Relaxed structures from a DFT study of interstitial Ni at the As core of the 90° Shockley partial in GaAs (F-43m)

They can include metastable forms and reference structures, such as a clean host or a free molecule. Learned potentials proposed many of the starting structures, and made any amorphous part.

The defect in the dipole's cell (As288Ga288Ni), relaxed in r2SCAN:
577
Lattice="19.6274 -19.6999 0.0151 21.968 19.6999 -0.0305 0 0 16.0337" pbc="T T T"
As 20.439 -16.825 0.011
Ga 22.731 -16 0.012
As 22.626 -13.544 0.008
Ga 18.022 -12.694 0.011
As 10.984 -10.244 0.024
As 17.978 -10.238 0.008
Ga 20.297 -9.428 0.005
As 20.323 -6.971 0.004
Ga 22.639 -6.153 -0.001
Ga 29.478 -6.241 0.01
Ga 8.593 -6.115 0.021
Ga 15.703 -6.134 0
As 29.5 -3.798 -0.005
As 8.5 -3.66 0.02
As 22.755 -3.693 -0.004
As 36.18 -3.73 0.027
Ga 3.806 -2.868 0.018
Ga 18.188 -2.864 -0.001
As 18.534 -0.421 -0.001
Ga 1.106 0.415 0.023
As 21.149 2.874 -0.004
Ga 23.482 3.706 -0.005
Ga 16.646 3.753 -0.001
As 16.714 6.189 0.004
As 23.588 6.161 -0.001
Ga 19.005 6.999 -0.002
Ga 25.92 6.969 0.007
Ga 32.939 6.97 -0.013
As 12.133 9.408 -0.016
As 19.02 9.447 0.004
As 25.95 9.432 0.002
Ga 14.427 10.21 0.023
Ga 21.318 10.27 -0.004
Ga 28.276 10.253 0.015
As 21.274 12.726 -0.006
As 28.246 12.719 -0.002
Ga 16.661 13.512 0.007
Ga 23.579 13.543 -0.009
As 23.467 15.999 -0.018
Ga 18.822 16.814 -0.012
As 3.446 -0.417 0.08
Ga 7.91 0.395 0.06
Ga 30.685 3.545 0.129
As 30.629 6.056 0.051
As 14.392 12.651 0.062
Ga 31.794 -3.08 0.154
Ga 13.889 0.619 0.268
As 32.241 -0.704 0.55
Ga 11.646 0.608 1.302
As 34.444 -0.485 1.669
Ga 12.177 -6.047 1.945
As 12.239 -3.567 1.853
Ga 24.326 0.423 1.929
As 10.976 2.93 1.894
Ga 34.39 3.727 1.95
Ga 8.708 7.005 1.944
As 16.994 -16.807 1.995
Ga 19.301 -15.98 2.018
As 19.178 -13.528 2.015
As 26.05 -13.511 1.988
Ga 14.516 -12.714 2.021
Ga 21.484 -12.716 2.011
As 21.439 -10.262 2.007
As 28.306 -10.265 1.986
As 14.479 -10.241 2.012
Ga 30.615 -9.513 1.999
Ga 9.816 -9.387 2.033
Ga 16.815 -9.419 2.016
Ga 23.74 -9.441 2.006
As 30.598 -7.086 2.003
As 16.843 -6.954 2.019
As 23.756 -6.991 2.004
As 9.827 -6.896 2.019
Ga 26.059 -6.194 1.998
Ga 19.179 -6.146 2.011
As 5.021 -3.673 2.029
As 19.303 -3.687 2.015
As 26.135 -3.742 1.994
Ga 28.434 -2.973 2.005
Ga 21.639 -2.856 1.999
Ga 35.02 -2.912 2.031
Ga 14.683 -2.806 1.978
As 28.71 -0.526 1.95
As 21.97 -0.408 1.981
Ga 17.5 0.414 2.029
Ga 39.273 0.442 1.962
As 4.244 2.869 2.001
As 17.722 2.871 2.002
As 24.652 2.869 1.986
Ga 6.499 3.749 1.961
Ga 20.024 3.703 2.002
Ga 27.033 3.654 1.998
Ga 13.218 3.819 1.967
As 27.101 6.127 2.002
As 34.126 6.149 2.002
As 13.274 6.238 1.999
As 20.13 6.159 2.002
Ga 29.453 6.926 2.043
Ga 15.577 6.988 2.008
Ga 22.439 6.989 2.002
As 15.58 9.424 2.022
As 22.472 9.448 2.002
As 29.469 9.418 2.017
Ga 17.865 10.255 2.006
Ga 24.787 10.27 2.003
As 17.82 12.707 2.005
As 24.758 12.731 1.998
Ga 20.107 13.534 1.998
Ga 27.078 13.566 2.004
As 19.991 15.989 1.986
Ga 22.276 16.818 1.983
As 21.954 19.276 1.985
Ga 32.878 -6.287 2.105
Ga 7.342 -2.793 2.066
As 15.211 -0.397 2.058
Ga 4.648 0.42 2.067
As 32.808 -3.853 2.21
As 7.031 -0.34 2.204
As 31.839 2.591 2.192
Ga 30.964 0.296 2.396
Ni 34.101 1.535 2.709
As 11.757 -0.361 3.632
Ga 11.19 -2.749 3.913
As 38.118 -0.409 3.933
Ga 27.626 0.392 3.913
Ga 9.865 3.798 3.924
As 9.852 6.229 3.94
As 20.448 -16.822 4.022
Ga 22.74 -15.997 4.023
As 15.695 -13.532 4.026
As 22.624 -13.546 4.016
Ga 18.017 -12.707 4.021
Ga 24.916 -12.727 4.007
As 10.983 -10.257 4.03
As 17.978 -10.25 4.016
As 24.865 -10.281 4.007
Ga 27.16 -9.487 3.996
Ga 13.308 -9.381 4.01
Ga 20.296 -9.437 4.012
As 27.151 -7.055 4.002
As 20.325 -6.981 4.01
As 13.323 -6.894 3.985
Ga 29.459 -6.346 4.008
Ga 22.636 -6.155 4.006
Ga 15.68 -6.104 4.022
Ga 8.671 -6 4.029
As 29.44 -3.934 3.998
As 22.749 -3.7 4.002
As 36.203 -3.721 4.015
As 15.775 -3.639 4.029
As 8.697 -3.493 4.033
Ga 3.78 -2.88 4.021
Ga 25.061 -2.882 3.997
Ga 18.157 -2.845 4.016
As 3.442 -0.424 4.019
As 25.328 -0.429 3.977
Ga 1.126 0.422 3.997
Ga 14.055 0.397 4.045
Ga 20.869 0.424 4.019
Ga 35.813 0.5 4.008
As 28.176 2.809 4.021
As 14.291 2.87 3.954
As 21.161 2.875 4.001
As 7.581 2.995 3.99
Ga 16.585 3.686 3.999
Ga 23.496 3.702 3.992
Ga 37.823 3.711 3.984
As 16.685 6.141 4.009
As 23.602 6.164 3.999
Ga 12.141 7.015 4.001
Ga 18.982 6.969 4.004
Ga 25.934 6.982 3.999
Ga 32.934 6.952 4.037
As 12.13 9.442 4.006
As 19.008 9.423 4.004
As 25.972 9.453 4.001
Ga 14.437 10.202 4.032
Ga 21.306 10.255 4.005
Ga 28.304 10.293 4.011
As 21.265 12.712 4.001
As 28.306 12.78 4.001
Ga 16.671 13.515 4.007
Ga 23.568 13.533 3.998
As 23.449 15.987 3.989
Ga 18.835 16.826 3.985
As 18.522 -0.403 4.073
As 35.45 2.963 4.108
Ga 30.63 3.543 4.115
As 30.613 6.051 4.064
As 14.414 12.634 4.067
Ga 31.646 -3.052 4.235
Ga 8.072 0.605 4.29
As 31.145 -0.654 4.75
Ga 10.311 0.597 5.327
As 28.848 -0.638 5.76
As 10.948 2.919 5.905
As 16.989 -16.816 6.035
Ga 19.297 -15.99 6.032
As 19.173 -13.536 6.027
As 26.049 -13.508 6.025
Ga 14.518 -12.69 6.029
Ga 21.48 -12.721 6.023
As 21.435 -10.266 6.019
As 28.31 -10.265 6
As 14.489 -10.225 6.011
Ga 30.611 -9.489 6.027
Ga 9.815 -9.388 6.033
Ga 16.821 -9.416 6.018
Ga 23.736 -9.446 6.009
As 30.601 -7.059 6.034
As 16.853 -6.959 6.011
As 23.751 -6.997 6.011
As 9.825 -6.898 6.031
Ga 26.055 -6.21 6.008
Ga 19.186 -6.149 6.013
Ga 12.173 -6.048 6.009
As 26.114 -3.764 6.008
As 4.996 -3.703 6.017
As 19.31 -3.694 6.008
As 12.226 -3.562 6.006
Ga 28.411 -3.037 5.982
Ga 21.643 -2.863 6.008
Ga 35.076 -2.939 6.03
Ga 7.303 -2.812 6.015
As 34.798 -0.476 5.958
As 21.975 -0.415 6.017
Ga 24.29 0.438 5.996
Ga 39.276 0.43 5.955
As 4.241 2.874 6.015
As 17.701 2.867 6.009
As 24.629 2.881 6.005
Ga 13.238 3.711 5.968
Ga 20.018 3.692 6.002
Ga 26.992 3.691 5.993
Ga 6.506 3.751 6.019
As 13.262 6.161 5.988
As 20.126 6.152 6.007
As 27.084 6.152 6.011
As 34.152 6.196 6.045
Ga 8.714 6.996 5.962
Ga 15.558 6.961 6.013
Ga 22.438 6.978 6.003
Ga 29.433 6.95 6.039
As 15.574 9.405 6.031
As 22.468 9.436 6.006
As 29.462 9.434 6.019
Ga 17.863 10.235 6.006
Ga 24.785 10.255 6.005
As 17.826 12.687 6.001
As 24.748 12.714 6.001
Ga 20.11 13.534 6.003
Ga 27.065 13.543 5.998
As 19.995 15.993 5.992
Ga 22.282 16.826 5.994
As 21.989 19.288 5.978
Ga 32.896 -6.29 6.087
Ga 14.638 -2.777 6.056
As 6.75 -0.403 6.095
Ga 4.47 0.411 6.058
Ga 17.324 0.423 6.069
Ga 34.208 3.748 6.102
As 32.863 -3.858 6.158
As 14.931 -0.329 6.196
As 31.915 2.816 6.171
Ga 32.562 0.436 6.427
As 10.198 -0.388 7.638
Ga 10.811 -2.774 7.914
As 25.493 -0.423 7.931
Ga 27.884 0.412 7.883
Ga 35.924 0.392 7.917
Ga 9.88 3.766 7.924
As 20.449 -16.825 8.036
Ga 22.738 -15.997 8.031
As 15.687 -13.523 8.034
As 22.632 -13.54 8.026
Ga 18.011 -12.705 8.032
Ga 24.914 -12.682 8.017
As 10.976 -10.231 8.049
As 17.972 -10.245 8.027
As 24.881 -10.239 8.015
Ga 13.314 -9.407 8.019
Ga 20.293 -9.432 8.023
Ga 27.184 -9.443 8.003
As 20.322 -6.974 8.022
As 27.198 -6.996 8.012
As 13.353 -6.936 7.992
Ga 22.638 -6.153 8.017
Ga 29.501 -6.21 8.03
Ga 8.591 -6.114 8.036
Ga 15.702 -6.134 8.018
As 29.554 -3.753 8.021
As 36.223 -3.792 8.014
As 8.499 -3.659 8.036
As 15.827 -3.679 8.012
As 22.755 -3.692 8.015
Ga 3.807 -2.871 8.035
Ga 18.185 -2.864 8.016
Ga 25.073 -2.865 8.005
As 18.53 -0.42 8.017
As 38.224 -0.43 7.978
Ga 20.848 0.427 8
As 35.452 2.836 8.038
As 7.637 2.875 7.998
As 21.146 2.876 8.011
As 28.186 2.852 7.983
As 14.366 2.999 8.006
Ga 23.479 3.709 8.007
Ga 37.763 3.721 8.011
Ga 16.648 3.752 8.014
As 9.846 6.199 7.96
As 16.715 6.188 8.018
As 23.586 6.164 8.014
Ga 12.143 6.974 7.99
Ga 19.006 6.999 8.012
Ga 25.918 6.972 8.018
Ga 32.93 6.988 8.039
As 12.135 9.405 8
As 19.02 9.447 8.015
As 25.949 9.433 8.016
Ga 14.43 10.201 8.038
Ga 21.319 10.267 8.011
Ga 28.275 10.253 8.025
As 21.275 12.722 8.009
As 28.245 12.719 8.012
Ga 16.683 13.467 8.01
Ga 23.58 13.542 8.007
As 23.467 15.997 7.999
Ga 18.843 16.804 8.004
As 3.453 -0.419 8.101
Ga 1.117 0.416 8.051
Ga 7.908 0.394 8.076
Ga 30.585 3.616 8.111
As 30.604 6.103 8.052
As 14.402 12.64 8.077
Ga 31.863 -3.021 8.214
Ga 13.889 0.619 8.284
As 32.419 -0.63 8.714
Ga 11.646 0.607 9.318
As 34.699 -0.615 9.772
As 12.239 -3.564 9.869
As 28.769 -0.48 9.946
Ga 24.322 0.426 9.945
As 10.976 2.928 9.911
As 16.994 -16.812 10.027
Ga 19.299 -15.982 10.035
As 19.178 -13.53 10.031
As 26.052 -13.511 10.004
Ga 14.474 -12.736 10.037
Ga 21.485 -12.714 10.027
As 14.468 -10.255 10.029
As 21.442 -10.26 10.024
As 28.307 -10.265 10.002
Ga 30.616 -9.518 10.014
Ga 16.804 -9.428 10.032
Ga 23.743 -9.435 10.022
As 30.602 -7.091 10.018
As 16.838 -6.961 10.036
As 23.765 -6.983 10.019
As 9.825 -6.886 10.038
Ga 26.069 -6.179 10.013
Ga 19.175 -6.149 10.027
Ga 12.176 -6.044 9.962
As 5.021 -3.676 10.048
As 19.299 -3.689 10.031
As 26.156 -3.722 10.008
Ga 35.095 -3.032 10.03
Ga 21.634 -2.855 10.014
Ga 28.46 -2.939 10.017
Ga 14.682 -2.804 9.995
As 21.967 -0.407 9.998
Ga 17.5 0.416 10.047
Ga 39.274 0.433 9.999
As 4.252 2.868 10.017
As 17.723 2.873 10.02
As 24.639 2.873 10.004
Ga 34.158 3.583 10.029
Ga 6.504 3.749 9.977
Ga 20.026 3.706 10.021
Ga 27.012 3.666 10.017
Ga 13.218 3.817 9.984
As 27.091 6.136 10.02
As 34.103 6.084 10.018
As 13.275 6.235 10.015
As 20.13 6.163 10.02
Ga 8.709 7.004 9.96
Ga 15.579 6.982 10.023
Ga 22.44 6.989 10.021
As 15.583 9.416 10.037
As 22.471 9.448 10.02
As 29.464 9.432 10.035
Ga 17.87 10.244 10.025
Ga 24.788 10.268 10.021
As 17.827 12.692 10.027
As 24.757 12.729 10.017
Ga 20.111 13.526 10.016
Ga 27.078 13.562 10.022
As 19.998 15.98 10.007
Ga 22.28 16.815 10.004
As 21.958 19.273 10.009
Ga 9.812 -9.373 10.055
Ga 32.886 -6.312 10.122
Ga 7.341 -2.794 10.084
As 15.211 -0.396 10.076
Ga 4.651 0.419 10.089
Ga 29.436 6.945 10.061
As 32.847 -3.882 10.235
As 7.032 -0.341 10.223
As 31.711 2.767 10.155
Ga 31.014 0.391 10.429
As 11.757 -0.361 11.649
Ga 11.19 -2.748 11.931
As 38.066 -0.424 11.937
Ga 27.641 0.396 11.914
Ga 35.683 0.42 11.895
Ga 9.865 3.795 11.941
As 20.458 -16.825 12.031
Ga 22.747 -15.997 12.036
As 15.684 -13.536 12.032
As 22.626 -13.547 12.031
Ga 18.008 -12.713 12.032
Ga 24.916 -12.726 12.023
As 10.981 -10.251 12.046
As 17.974 -10.255 12.03
As 24.866 -10.281 12.022
Ga 27.16 -9.487 12.011
Ga 13.305 -9.378 12.023
Ga 20.293 -9.439 12.027
As 27.151 -7.054 12.016
As 20.324 -6.982 12.025
As 13.322 -6.892 12.001
Ga 29.46 -6.348 12.02
Ga 22.636 -6.155 12.02
Ga 15.679 -6.103 12.037
Ga 8.669 -5.997 12.049
As 29.446 -3.934 12.003
As 22.75 -3.699 12.014
As 15.775 -3.638 12.046
Ga 3.78 -2.882 12.041
Ga 25.062 -2.878 12.006
Ga 18.157 -2.844 12.032
As 3.44 -0.426 12.04
As 25.34 -0.425 11.985
Ga 1.122 0.417 12.022
Ga 20.869 0.425 12.037
As 28.156 2.82 12.042
As 14.291 2.87 11.972
As 21.162 2.877 12.021
As 35.429 2.865 12.003
As 7.582 2.993 12.007
Ga 16.586 3.686 12.018
Ga 23.498 3.703 12.018
Ga 37.767 3.707 11.988
As 16.685 6.141 12.028
As 9.851 6.226 11.956
As 23.601 6.165 12.021
Ga 12.141 7.01 12.017
Ga 18.982 6.97 12.026
Ga 25.934 6.982 12.025
Ga 32.941 6.958 12.026
As 12.13 9.436 12.021
As 19.006 9.426 12.031
As 25.972 9.453 12.023
Ga 14.439 10.186 12.048
Ga 21.306 10.254 12.025
Ga 28.304 10.291 12.036
As 21.264 12.711 12.023
As 28.306 12.778 12.023
Ga 16.68 13.488 12.038
Ga 23.568 13.531 12.019
As 23.448 15.986 12.012
Ga 18.838 16.822 12.002
As 36.221 -3.761 12.057
As 8.696 -3.491 12.052
As 18.522 -0.402 12.09
Ga 14.055 0.397 12.063
Ga 30.574 3.612 12.148
As 30.602 6.097 12.09
As 14.42 12.612 12.083
Ga 31.657 -3.063 12.231
Ga 8.073 0.603 12.308
As 31.131 -0.657 12.717
Ga 10.311 0.596 13.346
As 28.848 -0.641 13.765
As 34.752 -0.468 13.928
As 10.947 2.919 13.923
As 16.996 -16.82 14.01
Ga 19.301 -15.992 14.029
As 19.171 -13.537 14.038
As 26.048 -13.511 14.041
Ga 14.519 -12.688 14.034
Ga 21.479 -12.723 14.036
As 21.433 -10.267 14.034
As 28.307 -10.27 14.015
As 14.489 -10.224 14.022
Ga 30.608 -9.495 14.041
Ga 16.822 -9.416 14.032
Ga 23.734 -9.448 14.024
As 30.594 -7.069 14.047
As 16.854 -6.958 14.026
As 23.748 -6.998 14.026
As 9.826 -6.899 14.049
Ga 26.051 -6.213 14.021
Ga 19.187 -6.148 14.028
Ga 12.173 -6.048 14.026
As 26.108 -3.766 14.016
As 4.997 -3.704 14.036
As 19.312 -3.694 14.023
As 12.226 -3.562 14.024
Ga 28.405 -3.044 13.984
Ga 21.646 -2.862 14.022
Ga 35.055 -2.929 14.04
Ga 7.303 -2.812 14.034
As 21.982 -0.416 14.031
Ga 24.299 0.437 14.01
Ga 39.229 0.418 13.963
As 4.24 2.873 14.032
As 17.701 2.868 14.028
As 24.638 2.879 14.031
Ga 6.505 3.75 14.036
Ga 13.237 3.712 13.986
Ga 20.018 3.691 14.022
Ga 27.006 3.686 14.035
Ga 34.25 3.712 14.027
As 27.089 6.148 14.039
As 13.261 6.161 14.006
As 20.126 6.152 14.027
As 34.163 6.169 14.023
Ga 8.712 6.993 13.977
Ga 15.557 6.961 14.033
Ga 22.438 6.977 14.024
As 22.468 9.436 14.027
As 29.464 9.432 14.05
Ga 17.86 10.241 14.036
Ga 24.784 10.254 14.026
As 17.82 12.693 14.044
As 24.748 12.714 14.021
Ga 20.105 13.537 14.025
Ga 27.065 13.542 14.019
As 19.988 15.996 14.017
Ga 22.275 16.826 14.014
As 21.96 19.285 13.992
Ga 9.816 -9.388 14.05
Ga 32.891 -6.308 14.091
Ga 14.638 -2.777 14.073
As 6.75 -0.403 14.114
Ga 4.471 0.41 14.075
Ga 17.325 0.423 14.087
As 31.934 2.819 14.148
Ga 29.437 6.946 14.083
As 15.573 9.404 14.054
As 32.853 -3.881 14.157
As 14.932 -0.328 14.213
Ga 32.505 0.425 14.39
As 10.199 -0.389 15.655
Ga 10.812 -2.775 15.931
As 25.496 -0.428 15.946
Ga 27.89 0.402 15.908
Ga 35.864 0.399 15.911
Ga 9.879 3.767 15.942
As 15.702 -13.508 16.04
Ga 24.908 -12.689 16.033
As 24.872 -10.248 16.031
Ga 27.174 -9.458 16.019
Ga 13.319 -9.409 16.031
As 27.178 -7.016 16.028
As 13.354 -6.938 16.008
As 15.829 -3.68 16.028
Ga 25.074 -2.87 16.019
As 38.175 -0.424 15.999
Ga 20.853 0.425 16.015
As 28.238 2.836 16.015
As 7.636 2.876 16.017
As 35.527 2.87 15.965
As 14.365 3 16.023
Ga 37.819 3.741 15.982
As 9.845 6.201 15.977
Ga 12.142 6.978 16.007
